Relaxed structures: FrAlGe

Films of FrAlGe were cut with (100) or (101) faces. Each has the bulk's composition, and bare surfaces. Indices refer to the conventional cell of the ordered crystal (P4/nmm). The in-plane lattice was held at the bulk's, and all atoms relaxed.

The (100) surface of FrAlGe (P4/nmm), 10.8 Å film, relaxed in r2SCAN (VASP):
15
Lattice="4.341 0 0 0 10.1346 0 0 0 21.6638" pbc="T T F"
Fr 2.171 2.846 5.86
Ge 2.171 8.844 6.416
Al 0 10.007 6.818
Fr 0 6.702 8.503
Al 2.171 0.083 8.699
Ge 0 1.675 8.655
Al 0 0.161 10.832
Fr 2.171 3.579 10.832
Ge 2.171 8.743 10.832
Al 2.171 0.083 12.965
Ge 0 1.675 13.009
Fr 0 6.702 13.161
Al 0 10.007 14.846
Ge 2.171 8.844 15.248
Fr 2.171 2.846 15.804

The (100) surface of FrAlGe (P4/nmm), 10.8 Å film, relaxed in PBEsol (VASP):
15
Lattice="4.3278 0 0 0 9.7517 0 0 0 21.6638" pbc="T T F"
Fr 2.164 2.81 5.941
Ge 2.164 8.438 6.417
Al 0 9.631 6.811
Fr 0 6.427 8.536
Al 2.164 0.072 8.699
Ge 0 1.677 8.662
Al 0 0.142 10.832
Fr 2.164 3.459 10.832
Ge 2.164 8.335 10.832
Al 2.164 0.072 12.965
Ge 0 1.677 13.002
Fr 0 6.427 13.128
Al 0 9.631 14.853
Ge 2.164 8.438 15.247
Fr 2.164 2.81 15.723

The (101) surface of FrAlGe (P4/nmm), 7.9 Å film, relaxed in r2SCAN (VASP):
12
Lattice="11.024 0 0 0 4.341 0 0 0 20.2237" pbc="T T F"
Fr 1.629 0 5.784
Al 9.356 0 7.604
Ge 10.661 2.171 7.823
Ge 7.007 0 8.399
Al 8.335 2.171 9.221
Fr 4.262 2.171 9.313
Fr 0.393 0 10.91
Al 7.343 0 11.003
Ge 8.672 2.171 11.825
Ge 5.018 0 12.401
Al 6.323 2.171 12.62
Fr 3.026 2.171 14.44

The (101) surface of FrAlGe (P4/nmm), 7.9 Å film, relaxed in PBEsol (VASP):
12
Lattice="10.6689 0 0 0 4.3278 0 0 0 20.2237" pbc="T T F"
Fr 1.75 0 5.906
Al 9.08 0 7.575
Ge 10.398 2.164 7.814
Ge 6.725 0 8.391
Al 8.073 2.164 9.221
Fr 4.107 2.164 9.405
Fr 0.398 0 10.818
Al 7.101 0 11.003
Ge 8.448 2.164 11.833
Ge 4.775 0 12.41
Al 6.094 2.164 12.649
Fr 2.755 2.164 14.318
